Computed properties of Fr2LuAgI3Br3 (Fmm2)

This crystal was derived from Fr2LuAgBr6 (Fm-3m; itself a constructed crystal) by replacing 50% of the Br by I in an ordered pattern.

Structure relaxed by r2SCAN in our DFT code. Also run on that structure: the hybrid HSE06 (VASP). Relaxed separately: PBEsol (our DFT code) and the machine-learned potential PET-MAD-S 1.6.

Computing times, on virtual CPUs of a shared AMD EPYC server
Method | k-points | One run
r2SCAN (our DFT code) | 4×4×4 | 1.9 min on 1 CPU
PBEsol (our DFT code) | 4×4×4 | 72 s on 1 CPU
r2SCAN+SOC (our DFT code) | 4×4×4 | 97 s on 4 CPUs
OFR2 (VASP) | 4×4×4 | not given
B3PW91 (VASP) | 2×2×2 | not given
HSE06 (VASP) | 2×2×2 | not given
PET-MAD-S 1.6 | n/a | under 1 s on 1 CPU
One run is the wall time to compute the 10-atom cell from scratch, at fixed geometry with those k-points, plus any analysis of its bands, orbitals and charges, which differs between methods.

Spin-orbit coupling is left out of the properties listed below, though the crystal holds I. The formation energy's elemental references include the Br2 molecule and the I2 molecule.

Orthorhombic, Fmm2 (No. 42), with a = 11.378 Å, b = 11.891 Å, c = 11.706 Å
Br 8d (0.2607, 0, 0.0021), 4a (0, 0, 0.7411)
I 8c (0, 0.2517, 0.4995), 4a (0, 0, 0.2522)
Ag 4a (0, 0, 0.9944)
Lu 4a (0, 0, 0.5078)
Fr 8b (1/4, 1/4, 0.2507)

Lu has 3 Br at 2.72 to 2.73 and 3 I at 2.99 Å; Ag has 3 Br at 2.97 and 3 I at 2.95 to 3.02 Å.

Property | r2SCAN | HSE06 | PBEsol | PET-MAD-S 1.6
Band gap (eV) | 2.92 | 3.48 | 2.20 | n/a
Formation energy (eV/atom) | −1.712 | n/a | −1.505 | −1.699
Volume per atom (Å³) | 39.59 | n/a | 37.54 | 39.52
Harmonic-mean electron mass (m_e) | 0.268 | n/a | 0.232 | n/a
Harmonic-mean hole mass (m_e) | 0.60 | n/a | 0.51 | n/a
Mean electronic permittivity | 3.71 | n/a | 4.30 | n/a

In r2SCAN the gap is indirect; the conduction edge is mainly Ag s and Lu s.

At 0 K, r2SCAN finds a vibration that is very soft or unstable.